Relaxed crystal structures

Na2Ni7O14 (P-1), relaxed in r2SCAN+U:
{"group": "P-1", "cell": {"a": 4.808, "b": 6.503, "c": 9.019, "alpha": 100.64, "beta": 94.47, "gamma": 103.57}, "sites": [["Na", "2i", 0.13, 0.7735, 0.2852], ["Ni", "1a", 0, 0, 0], ["Ni", "2i", 0.1314, 0.2748, 0.2857], ["Ni", "2i", 0.2913, 0.5765, 0.5717], ["Ni", "2i", 0.4364, 0.8618, 0.8577], ["O", "2i", 0.0032, 0.7096, 0.5273], ["O", "2i", 0.1355, 0.9865, 0.8112], ["O", "2i", 0.1696, 0.6035, 0.7657], ["O", "2i", 0.2643, 0.2587, 0.0945], ["O", "2i", 0.2984, 0.8779, 0.0488], ["O", "2i", 0.395, 0.5356, 0.3728], ["O", "2i", 0.4149, 0.137, 0.3238]]}

SrNi4O8 (R-3m), relaxed in r2SCAN+U:
{"group": "R-3m", "cell": {"a": 5.667, "c": 17.92}, "sites": [["Sr", "3a", 0, 0, 0], ["Ni", "3b", 0, 0, 0.5], ["Ni", "9d", 0.5, 0, 0.5], ["O", "6c", 0, 0, 0.2198], ["O", "18h", 0.1562, 0.8438, 0.1114]]}

NiTeO3 (Pnma), relaxed in r2SCAN+U:
{"group": "Pnma", "cell": {"a": 5.977, "b": 7.512, "c": 5.231}, "sites": [["Ni", "4a", 0, 0, 0], ["Te", "4c", 0.0146, 0.25, 0.4847], ["O", "4c", 0.4468, 0.25, 0.6587], ["O", "8d", 0.1805, 0.5634, 0.6413]]}

NiThO3 (Pnma), relaxed in r2SCAN+U:
{"group": "Pnma", "cell": {"a": 5.86, "b": 7.715, "c": 5.377}, "sites": [["Ni", "4b", 0, 0, 0.5], ["Th", "4c", 0.0808, 0.25, 0.9787], ["O", "4c", 0.462, 0.25, 0.1145], ["O", "8d", 0.3103, 0.0578, 0.6843]]}
